K8NaLi3As4 (Imm2)

This crystal was modelled from Rb2NaP (P63/mmc; itself a constructed crystal) by replacing Rb by K, then replacing 75% of the Na by Li in an ordered pattern, then replacing P by As.

The geometry is from r2SCAN (VASP, 520 eV cutoff) under symmetry constraints. Single-point runs followed with G0W0@r2SCAN (VASP). Values from PBEsol (VASP) follow a separate relaxation.

Computing times, on virtual CPUs of a shared Intel Xeon server
Method | k-points | One run
r2SCAN (VASP) | 6×6×6 | not given
r2SCAN (GPAW) | 6×6×6 | 53 min on 8 CPUs
PBEsol (VASP) | 6×6×6 | not given
TPSS (VASP) | 6×6×6 | not given
HSE06 (VASP) | 3×3×3 | not given
G0W0@r2SCAN (VASP) | 2×2×2 | not given
evGW0@PBEsol (VASP) | 2×2×2 | not given
One run is the wall time to compute the 16-atom cell from scratch, at fixed geometry with those k-points, plus any analysis of its bands, orbitals and charges, which differs between methods.

The G0W0@r2SCAN gap is rough, as its basis and k-mesh aren't fully converged.

Band gap (eV): r2SCAN gives 0.76, G0W0@r2SCAN gives 1.09, PBEsol gives 0.34
Formation energy (eV/atom): r2SCAN gives −0.539, PBEsol gives −0.397
Volume per atom (Å³): r2SCAN gives 30.00, PBEsol gives 29.56
Harmonic-mean electron mass (m_e): r2SCAN gives 0.179, PBEsol gives 0.124

In r2SCAN the gap is direct; the valence edge is mainly As p; the conduction edge is mainly As s and K s. The self-consistent evGW0@PBEsol in the program VASP gives a band gap of 0.95 eV.

At 0 K, the machine-learned potential PET-MAD-S 1.6 finds no imaginary vibration in a supercell of 64 atoms.

data_K8NaLi3As4
_symmetry_space_group_name_H-M 'Imm2'
_symmetry_Int_Tables_number 44
_cell_length_a 5.077
_cell_length_b 21.573
_cell_length_c 8.765
_cell_angle_alpha 90
_cell_angle_beta 90
_cell_angle_gamma 90
loop_
_atom_site_label
_atom_site_fract_x
_atom_site_fract_y
_atom_site_fract_z
Li1 0.5 0 0.4933
Na1 0 0 0.0021
Li2 0 0.249 0.0009
As1 0.5 0 0.1784
As2 0 0 0.6579
As3 0 0.2512 0.3335
K1 0 0.331 0.6692
K2 0 0.1701 0.6652
K3 0 0.0816 0.3369
K4 0 0.4193 0.3285